Relaxed structures from a DFT study of the etch step (*Si)2(*SiH)SiH + HCl(g) → (*Si)(*SiH)SiHCl + *SiH (HCl breaking the Si-Si back bond; doped with As; As in place of a subsurface Si, two bonds from the site) on Si(100)-(2×1), with one H on each dimer atom

They can include metastable forms, forms that only their symmetry keeps from distorting, and reference structures, such as a clean host or a free molecule. Many lattices were held, and may come from another functional. Learned potentials proposed many of the starting structures, and made any amorphous part.

A slab (1 As, 24 H and 55 Si atoms, net moment 1 μB), relaxed in r2SCAN+rVV10 with the first 32 atoms held:
80
Lattice="10.8715 0 0 0 10.8715 0 0 0 22.5" pbc="T T F"
H 0.806 0.806 6.005
H 6.239 0.804 6
H 1.912 1.912 6.005
H 7.35 1.914 6
H 3.524 3.524 6.005
H 8.957 3.522 6
H 4.63 4.63 6.005
H 10.068 4.632 6
H 0.804 6.239 6
H 6.242 6.242 6.005
H 7.348 7.348 6.005
H 1.914 7.35 6
H 3.522 8.957 6
H 8.959 8.959 6.005
H 4.632 10.068 6
H 10.066 10.066 6.005
Si 0 0 6.928
Si 5.436 0 6.928
Si 2.718 2.718 6.928
Si 8.154 2.718 6.928
Si 0 5.436 6.928
Si 5.436 5.436 6.928
Si 2.718 8.154 6.928
Si 8.154 8.154 6.928
Si 4.077 1.359 8.287
Si 9.513 1.359 8.287
Si 1.359 4.077 8.287
Si 6.795 4.077 8.287
Si 4.077 6.795 8.287
Si 9.513 6.795 8.287
Si 1.359 9.513 8.287
Si 6.795 9.513 8.287
Si 8.133 0.02 9.638
Si 5.472 2.685 9.636
Si 10.851 2.739 9.637
Si 8.186 5.4 9.636
Si 2.685 5.472 9.636
Si 0.021 8.132 9.637
Si 5.399 8.187 9.636
Si 2.739 10.851 9.637
Si 1.355 1.355 10.9
Si 4.023 4.023 10.865
Si 6.848 6.849 10.865
Si 9.516 9.516 10.901
Si 6.797 1.352 11.07
Si 9.52 4.075 11.07
Si 1.352 6.797 11.07
Si 4.074 9.52 11.07
Si 0 0 12.208
Si 2.702 2.702 12.226
As 5.436 5.436 12.165
Si 8.17 8.169 12.225
Si 8.164 2.708 12.45
Si 2.708 8.163 12.45
Si 5.436 0 12.468
Si 0 5.436 12.468
Si 9.594 1.278 13.702
Si 3.994 1.427 13.701
Si 1.428 3.994 13.701
Si 6.739 4.133 13.701
Si 4.133 6.739 13.701
Si 9.444 6.877 13.7
Si 6.878 9.444 13.7
Si 1.278 9.594 13.702
Si 2.206 0.506 14.916
Si 0.506 2.206 14.917
Si 4.922 3.225 14.885
Si 3.226 4.921 14.885
Si 7.646 5.951 14.886
Si 5.951 7.646 14.885
Si 10.365 8.665 14.916
Si 8.666 10.366 14.916
H 2.59 0.127 16.309
H 0.128 2.589 16.309
H 5.344 2.883 16.275
H 2.884 5.343 16.275
H 7.988 5.528 16.276
H 5.527 7.989 16.274
H 10.743 8.282 16.308
H 8.282 10.744 16.307

A slab (1 As, 1 Cl, 25 H and 55 Si atoms, net moment 1 μB), relaxed in r2SCAN+rVV10 with the first 32 atoms held:
82
Lattice="10.8715 0 0 0 10.8715 0 0 0 25" pbc="T T F"
H 0.806 0.806 6.005
H 6.239 0.804 6
H 1.912 1.912 6.005
H 7.35 1.914 6
H 3.524 3.524 6.005
H 8.957 3.522 6
H 4.63 4.63 6.005
H 10.068 4.632 6
H 0.804 6.239 6
H 6.242 6.242 6.005
H 7.348 7.348 6.005
H 1.914 7.35 6
H 3.522 8.957 6
H 8.959 8.959 6.005
H 4.632 10.068 6
H 10.066 10.066 6.005
Si 0 0 6.928
Si 5.436 0 6.928
Si 2.718 2.718 6.928
Si 8.154 2.718 6.928
Si 0 5.436 6.928
Si 5.436 5.436 6.928
Si 2.718 8.154 6.928
Si 8.154 8.154 6.928
Si 4.077 1.359 8.287
Si 9.513 1.359 8.287
Si 1.359 4.077 8.287
Si 6.795 4.077 8.287
Si 4.077 6.795 8.287
Si 9.513 6.795 8.287
Si 1.359 9.513 8.287
Si 6.795 9.513 8.287
Si 8.134 0.02 9.638
Si 5.471 2.687 9.636
Si 10.851 2.738 9.638
Si 8.185 5.4 9.637
Si 2.685 5.474 9.637
Si 0.022 8.133 9.639
Si 5.398 8.185 9.637
Si 2.739 10.849 9.638
Si 1.354 1.351 10.902
Si 4.023 4.027 10.866
Si 6.845 6.847 10.868
Si 9.521 9.519 10.903
Si 6.797 1.352 11.067
Si 9.521 4.075 11.069
Si 1.356 6.802 11.074
Si 4.07 9.513 11.073
Si 2.701 2.702 12.219
As 5.431 5.439 12.177
Si 8.172 8.168 12.221
Si 0.006 10.867 12.22
Si 8.164 2.707 12.446
Si 5.431 -0.001 12.461
Si 0.004 5.438 12.464
Si 2.707 8.164 12.468
Si 9.592 1.281 13.702
Si 3.99 1.426 13.692
Si 1.43 3.994 13.694
Si 6.741 4.125 13.7
Si 4.123 6.734 13.728
Si 9.449 6.88 13.696
Si 6.88 9.451 13.69
Si 1.28 9.594 13.73
Si 2.205 0.523 14.924
Si 0.502 2.216 14.914
Si 4.927 3.212 14.881
Si 3.227 4.898 14.896
Si 7.661 5.938 14.879
Si 5.976 7.638 14.864
Si 10.353 8.668 14.926
Si 8.659 10.371 14.914
H 2.598 0.19 16.322
H 0.124 2.606 16.304
H 5.348 2.863 16.27
H 2.884 5.278 16.294
H 7.996 5.53 16.276
H 5.61 7.988 16.278
H 10.687 8.279 16.325
H 8.265 10.747 16.304
H 3.937 8.071 16.931
Cl 2.686 8.154 17.228

A slab (1 As, 1 Cl, 25 H and 55 Si atoms, net moment 1 μB), relaxed in r2SCAN+rVV10 with the first 32 atoms held:
82
Lattice="10.8715 0 0 0 10.8715 0 0 0 25" pbc="T T F"
H 0.806 0.806 6.005
H 6.239 0.804 6
H 1.912 1.912 6.005
H 7.35 1.914 6
H 3.524 3.524 6.005
H 8.957 3.522 6
H 4.63 4.63 6.005
H 10.068 4.632 6
H 0.804 6.239 6
H 6.242 6.242 6.005
H 7.348 7.348 6.005
H 1.914 7.35 6
H 3.522 8.957 6
H 8.959 8.959 6.005
H 4.632 10.068 6
H 10.066 10.066 6.005
Si 0 0 6.928
Si 5.436 0 6.928
Si 2.718 2.718 6.928
Si 8.154 2.718 6.928
Si 0 5.436 6.928
Si 5.436 5.436 6.928
Si 2.718 8.154 6.928
Si 8.154 8.154 6.928
Si 4.077 1.359 8.287
Si 9.513 1.359 8.287
Si 1.359 4.077 8.287
Si 6.795 4.077 8.287
Si 4.077 6.795 8.287
Si 9.513 6.795 8.287
Si 1.359 9.513 8.287
Si 6.795 9.513 8.287
Si 8.127 0.019 9.64
Si 5.472 2.687 9.642
Si 10.849 2.745 9.634
Si 8.174 5.412 9.639
Si 2.707 5.461 9.641
Si 0.021 8.135 9.634
Si 5.409 8.174 9.65
Si 2.748 10.831 9.65
Si 1.365 1.364 10.893
Si 4.106 4.083 10.907
Si 6.794 6.79 10.918
Si 9.507 9.513 10.913
Si 6.787 1.343 11.089
Si 9.511 4.084 11.067
Si 1.366 6.805 11.06
Si 4.071 9.483 11.117
Si 10.827 0.062 12.209
Si 2.741 2.712 12.203
Si 8.166 8.137 12.243
As 5.3 5.582 12.317
Si 0.024 5.448 12.438
Si 8.118 2.756 12.452
Si 2.623 8.192 12.511
Si 5.423 10.85 12.505
Si 3.994 1.438 13.723
Si 9.566 1.359 13.701
Si 1.431 3.988 13.654
Si 6.695 4.217 13.689
Si 9.512 6.886 13.707
Si 6.945 9.473 13.728
Si 1.222 9.676 13.704
Si 3.563 6.993 14.343
H 5.095 7.306 14.571
Si 2.171 0.565 14.933
Si 0.483 2.263 14.897
Si 4.939 3.236 14.907
Si 10.348 8.719 14.938
Si 8.687 10.437 14.917
Si 3.135 4.801 15.025
Si 7.825 5.875 14.954
Si 6.565 7.804 15.281
Cl 2.909 8.061 16.062
H 2.521 0.214 16.337
H 0.11 2.693 16.277
H 5.363 2.868 16.29
H 8.277 5.317 16.262
H 10.704 8.354 16.336
H 8.264 10.804 16.3
H 2.675 4.899 16.44
H 6.062 8.132 16.638

A slab (1 As, 1 Cl, 25 H and 55 Si atoms, net moment 1 μB), relaxed in r2SCAN+rVV10 with the first 32 atoms held:
82
Lattice="10.8715 0 0 0 10.8715 0 0 0 25" pbc="T T F"
H 0.806 0.806 6.005
H 6.239 0.804 6
H 1.912 1.912 6.005
H 7.35 1.914 6
H 3.524 3.524 6.005
H 8.957 3.522 6
H 4.63 4.63 6.005
H 10.068 4.632 6
H 0.804 6.239 6
H 6.242 6.242 6.005
H 7.348 7.348 6.005
H 1.914 7.35 6
H 3.522 8.957 6
H 8.959 8.959 6.005
H 4.632 10.068 6
H 10.066 10.066 6.005
Si 0 0 6.928
Si 5.436 0 6.928
Si 2.718 2.718 6.928
Si 8.154 2.718 6.928
Si 0 5.436 6.928
Si 5.436 5.436 6.928
Si 2.718 8.154 6.928
Si 8.154 8.154 6.928
Si 4.077 1.359 8.287
Si 9.513 1.359 8.287
Si 1.359 4.077 8.287
Si 6.795 4.077 8.287
Si 4.077 6.795 8.287
Si 9.513 6.795 8.287
Si 1.359 9.513 8.287
Si 6.795 9.513 8.287
Si 8.129 0.023 9.646
Si 5.471 2.68 9.643
Si 10.856 2.739 9.648
Si 8.19 5.397 9.643
Si 2.691 5.473 9.642
Si 0.011 8.129 9.625
Si 5.403 8.187 9.641
Si 2.742 10.854 9.644
Si 1.377 1.372 10.931
Si 4.054 4.049 10.893
Si 6.842 6.836 10.884
Si 9.517 9.513 10.905
Si 6.789 1.345 11.098
Si 9.533 4.08 11.096
Si 1.356 6.811 11.061
Si 4.079 9.526 11.084
Si 0 0.004 12.22
As 5.404 5.478 12.229
Si 8.183 8.15 12.249
Si 2.734 2.727 12.28
Si 2.704 8.165 12.435
Si 8.147 2.727 12.469
Si 0.051 5.434 12.484
Si 5.431 10.854 12.513
Si 3.624 6.332 13.598
Si 9.559 1.262 13.702
Si 6.733 4.17 13.746
Si 9.501 6.871 13.711
Si 6.895 9.416 13.737
Si 1.295 9.601 13.707
Si 4.018 1.438 13.761
Si 1.419 3.972 13.768
H 4.856 7.154 14.744
Si 2.194 0.514 14.947
Si 0.447 2.168 14.922
Si 10.393 8.672 14.938
Si 8.672 10.354 14.928
Si 4.98 3.214 14.984
Si 7.777 5.909 14.96
Si 6.248 7.711 15.2
Si 3.003 4.522 15.428
H 2.56 0.126 16.34
H 0.059 2.542 16.313
H 5.526 2.753 16.295
H 8.207 5.388 16.29
H 10.761 8.292 16.331
H 8.287 10.74 16.316
H 2.574 3.548 16.513
H 6.105 8.159 16.612
Cl 2.783 6.209 16.685

A slab (1 As, 1 Cl, 25 H and 55 Si atoms, net moment 1 μB), relaxed in r2SCAN+rVV10 with the first 32 atoms held:
82
Lattice="10.8715 0 0 0 10.8715 0 0 0 25" pbc="T T F"
H 0.806 0.806 6.005
H 6.239 0.804 6
H 1.912 1.912 6.005
H 7.35 1.914 6
H 3.524 3.524 6.005
H 8.957 3.522 6
H 4.63 4.63 6.005
H 10.068 4.632 6
H 0.804 6.239 6
H 6.242 6.242 6.005
H 7.348 7.348 6.005
H 1.914 7.35 6
H 3.522 8.957 6
H 8.959 8.959 6.005
H 4.632 10.068 6
H 10.066 10.066 6.005
Si 0 0 6.928
Si 5.436 0 6.928
Si 2.718 2.718 6.928
Si 8.154 2.718 6.928
Si 0 5.436 6.928
Si 5.436 5.436 6.928
Si 2.718 8.154 6.928
Si 8.154 8.154 6.928
Si 4.077 1.359 8.287
Si 9.513 1.359 8.287
Si 1.359 4.077 8.287
Si 6.795 4.077 8.287
Si 4.077 6.795 8.287
Si 9.513 6.795 8.287
Si 1.359 9.513 8.287
Si 6.795 9.513 8.287
Si 8.133 0.019 9.638
Si 5.47 2.686 9.636
Si 10.852 2.74 9.638
Si 8.188 5.4 9.637
Si 2.683 5.472 9.637
Si 0.02 8.131 9.638
Si 5.401 8.186 9.637
Si 2.738 10.852 9.639
Si 1.356 1.358 10.903
Si 4.021 4.023 10.866
Si 6.852 6.849 10.868
Si 9.514 9.512 10.903
Si 6.798 1.353 11.068
Si 9.524 4.079 11.072
Si 1.348 6.794 11.073
Si 4.073 9.518 11.069
Si 0 -0.001 12.206
Si 2.7 2.706 12.233
As 5.434 5.437 12.161
Si 8.175 8.163 12.236
Si 8.163 2.714 12.444
Si 2.705 8.161 12.449
Si 10.869 5.438 12.482
Si 5.437 10.87 12.463
Si 9.584 1.277 13.694
Si 4 1.427 13.697
Si 1.434 4.003 13.718
Si 6.74 4.136 13.695
Si 4.131 6.738 13.697
Si 9.443 6.875 13.728
Si 6.875 9.444 13.699
Si 1.274 9.59 13.7
Si 2.219 0.492 14.911
Si 0.516 2.184 14.892
Si 4.933 3.221 14.882
Si 3.245 4.919 14.894
Si 7.63 5.951 14.895
Si 5.941 7.65 14.883
Si 10.361 8.678 14.927
Si 8.657 10.372 14.916
H 2.588 0.125 16.309
H 0.134 2.524 16.307
H 5.359 2.877 16.27
H 2.935 5.342 16.288
H 7.934 5.522 16.288
H 5.514 7.993 16.271
H 10.744 8.338 16.327
H 8.275 10.759 16.305
H 0.094 4.225 16.879
Cl 0.015 5.484 17.148

A slab (1 As, 1 Cl, 25 H and 55 Si atoms, net moment 1 μB), relaxed in r2SCAN+rVV10 with the first 32 atoms held:
82
Lattice="10.8715 0 0 0 10.8715 0 0 0 25" pbc="T T F"
H 0.806 0.806 6.005
H 6.239 0.804 6
H 1.912 1.912 6.005
H 7.35 1.914 6
H 3.524 3.524 6.005
H 8.957 3.522 6
H 4.63 4.63 6.005
H 10.068 4.632 6
H 0.804 6.239 6
H 6.242 6.242 6.005
H 7.348 7.348 6.005
H 1.914 7.35 6
H 3.522 8.957 6
H 8.959 8.959 6.005
H 4.632 10.068 6
H 10.066 10.066 6.005
Si 0 0 6.928
Si 5.436 0 6.928
Si 2.718 2.718 6.928
Si 8.154 2.718 6.928
Si 0 5.436 6.928
Si 5.436 5.436 6.928
Si 2.718 8.154 6.928
Si 8.154 8.154 6.928
Si 4.077 1.359 8.287
Si 9.513 1.359 8.287
Si 1.359 4.077 8.287
Si 6.795 4.077 8.287
Si 4.077 6.795 8.287
Si 9.513 6.795 8.287
Si 1.359 9.513 8.287
Si 6.795 9.513 8.287
Si 8.134 0.02 9.638
Si 5.471 2.687 9.637
Si 10.852 2.738 9.638
Si 8.184 5.4 9.636
Si 2.686 5.473 9.637
Si 0.022 8.133 9.639
Si 5.397 8.186 9.637
Si 2.739 10.85 9.639
Si 1.354 1.352 10.903
Si 4.024 4.026 10.869
Si 6.846 6.849 10.866
Si 9.52 9.518 10.903
Si 6.796 1.35 11.069
Si 9.52 4.075 11.068
Si 1.358 6.801 11.073
Si 4.069 9.515 11.073
Si 2.703 2.7 12.223
As 5.432 5.441 12.176
Si 8.169 8.171 12.221
Si 0.004 10.867 12.219
Si 8.165 2.707 12.446
Si 0.002 5.441 12.462
Si 2.706 8.166 12.468
Si 5.433 10.867 12.465
Si 9.59 1.279 13.702
Si 3.991 1.422 13.697
Si 1.42 3.991 13.693
Si 6.746 4.131 13.698
Si 4.137 6.75 13.728
Si 9.446 6.88 13.693
Si 6.876 9.442 13.695
Si 1.275 9.591 13.729
Si 2.202 0.517 14.926
Si 0.499 2.212 14.916
Si 4.934 3.21 14.879
Si 3.235 4.896 14.865
Si 7.66 5.944 14.881
Si 5.975 7.643 14.897
Si 10.346 8.667 14.925
Si 8.654 10.37 14.913
H 2.59 0.177 16.325
H 0.124 2.604 16.307
H 5.341 2.877 16.276
H 2.889 5.255 16.284
H 8.008 5.522 16.27
H 5.598 7.987 16.295
H 10.682 8.278 16.322
H 8.266 10.748 16.305
H 2.81 6.917 16.946
Cl 2.728 8.189 17.142

A slab (1 As, 1 Cl, 25 H and 55 Si atoms, net moment 1 μB), relaxed in r2SCAN+rVV10 with the first 32 atoms held:
82
Lattice="10.8715 0 0 0 10.8715 0 0 0 25" pbc="T T F"
H 0.806 0.806 6.005
H 6.239 0.804 6
H 1.912 1.912 6.005
H 7.35 1.914 6
H 3.524 3.524 6.005
H 8.957 3.522 6
H 4.63 4.63 6.005
H 10.068 4.632 6
H 0.804 6.239 6
H 6.242 6.242 6.005
H 7.348 7.348 6.005
H 1.914 7.35 6
H 3.522 8.957 6
H 8.959 8.959 6.005
H 4.632 10.068 6
H 10.066 10.066 6.005
Si 0 0 6.928
Si 5.436 0 6.928
Si 2.718 2.718 6.928
Si 8.154 2.718 6.928
Si 0 5.436 6.928
Si 5.436 5.436 6.928
Si 2.718 8.154 6.928
Si 8.154 8.154 6.928
Si 4.077 1.359 8.287
Si 9.513 1.359 8.287
Si 1.359 4.077 8.287
Si 6.795 4.077 8.287
Si 4.077 6.795 8.287
Si 9.513 6.795 8.287
Si 1.359 9.513 8.287
Si 6.795 9.513 8.287
Si 8.133 0.023 9.636
Si 5.472 2.694 9.634
Si 10.857 2.734 9.63
Si 8.157 5.413 9.624
Si 2.689 5.476 9.636
Si 0.033 8.132 9.635
Si 5.397 8.183 9.646
Si 2.747 10.832 9.648
Si 1.368 1.352 10.896
Si 4.034 4.04 10.868
Si 6.831 6.846 10.894
Si 9.532 9.522 10.886
Si 9.485 4.07 11.013
Si 6.793 1.36 11.065
Si 1.363 6.798 11.078
Si 4.071 9.489 11.108
Si 2.712 2.716 12.206
As 5.422 5.428 12.236
Si 8.179 8.188 12.205
Si 0.019 10.867 12.205
Si 8.181 2.708 12.431
Si 10.804 5.441 12.385
Si 5.428 0.022 12.465
Si 2.713 8.12 12.528
Si 1.311 3.971 13.572
Si 9.617 1.289 13.687
Si 3.986 1.461 13.703
Si 6.8 4.128 13.719
Si 9.457 6.899 13.673
Si 6.925 9.506 13.664
Si 1.291 9.604 13.723
Si 4.198 6.755 13.846
H 2.225 4.895 14.29
Si 2.205 0.537 14.928
Si 0.501 2.234 14.916
Si 7.69 5.984 14.887
Si 6.053 7.741 14.883
Si 10.372 8.673 14.917
Si 8.692 10.393 14.91
Si 5.086 3.104 14.961
Si 4.055 5.14 15.622
H 5.685 2.542 16.209
H 2.592 0.171 16.322
H 0.099 2.646 16.291
H 8.048 5.576 16.277
H 5.664 8.102 16.278
H 10.733 8.273 16.308
H 8.287 10.77 16.295
H 5.108 5.639 16.557
Cl 2.413 5.112 16.89

A slab (1 As, 1 Cl, 25 H and 55 Si atoms, net moment 1 μB), relaxed in r2SCAN+rVV10 with the first 32 atoms held:
82
Lattice="10.8715 0 0 0 10.8715 0 0 0 25" pbc="T T F"
H 0.806 0.806 6.006
H 6.239 0.804 6
H 1.912 1.912 6.006
H 7.35 1.914 6
H 3.524 3.524 6.006
H 8.957 3.522 6
H 4.63 4.63 6.006
H 10.068 4.632 6
H 0.804 6.239 6
H 6.242 6.242 6.006
H 7.348 7.348 6.006
H 1.914 7.35 6
H 3.522 8.957 6
H 8.959 8.959 6.006
H 4.632 10.068 6
H 10.066 10.066 6.006
Si 0 0 6.928
Si 5.436 0 6.928
Si 2.718 2.718 6.928
Si 8.154 2.718 6.928
Si 0 5.436 6.928
Si 5.436 5.436 6.928
Si 2.718 8.154 6.928
Si 8.154 8.154 6.928
Si 4.077 1.359 8.287
Si 9.513 1.359 8.287
Si 1.359 4.077 8.287
Si 6.795 4.077 8.287
Si 4.077 6.795 8.287
Si 9.513 6.795 8.287
Si 1.359 9.513 8.287
Si 6.795 9.513 8.287
Si 2.725 0.009 9.63
Si 8.131 0.02 9.638
Si 5.462 2.685 9.637
Si 8.208 5.389 9.643
Si 2.683 5.467 9.638
Si 0.022 8.119 9.636
Si 5.404 8.182 9.63
Si 10.854 2.741 9.65
Si 1.36 1.377 10.936
Si 4.004 4.009 10.875
Si 6.859 6.836 10.854
Si 9.514 9.503 10.89
Si 4.077 9.552 11.019
Si 6.793 1.357 11.068
Si 9.544 4.074 11.11
Si 1.35 6.787 11.08
As 5.439 5.43 12.14
Si 8.176 8.149 12.221
Si 10.854 10.864 12.196
Si 2.713 2.713 12.294
Si 2.694 8.232 12.375
Si 8.139 2.715 12.459
Si 0.041 5.428 12.545
Si 5.437 10.853 12.451
Si 4.175 6.865 13.556
Si 9.53 1.229 13.676
Si 4 1.375 13.717
Si 6.702 4.139 13.715
Si 9.433 6.863 13.721
Si 6.863 9.412 13.684
Si 1.254 9.58 13.687
Si 1.427 3.932 13.836
H 3.323 5.801 14.145
Si 2.179 0.466 14.918
Si 0.42 2.11 14.909
Si 7.62 5.947 14.904
Si 5.927 7.642 14.898
Si 10.353 8.654 14.923
Si 8.632 10.333 14.914
Si 5.021 3.07 14.973
Si 2.993 4.131 15.634
H 5.663 2.549 16.218
H 2.553 0.078 16.31
H 0.035 2.468 16.306
H 7.952 5.528 16.297
H 5.475 8.018 16.265
H 10.743 8.287 16.315
H 8.247 10.729 16.301
H 2.512 3.137 16.64
Cl 3.068 5.852 16.803
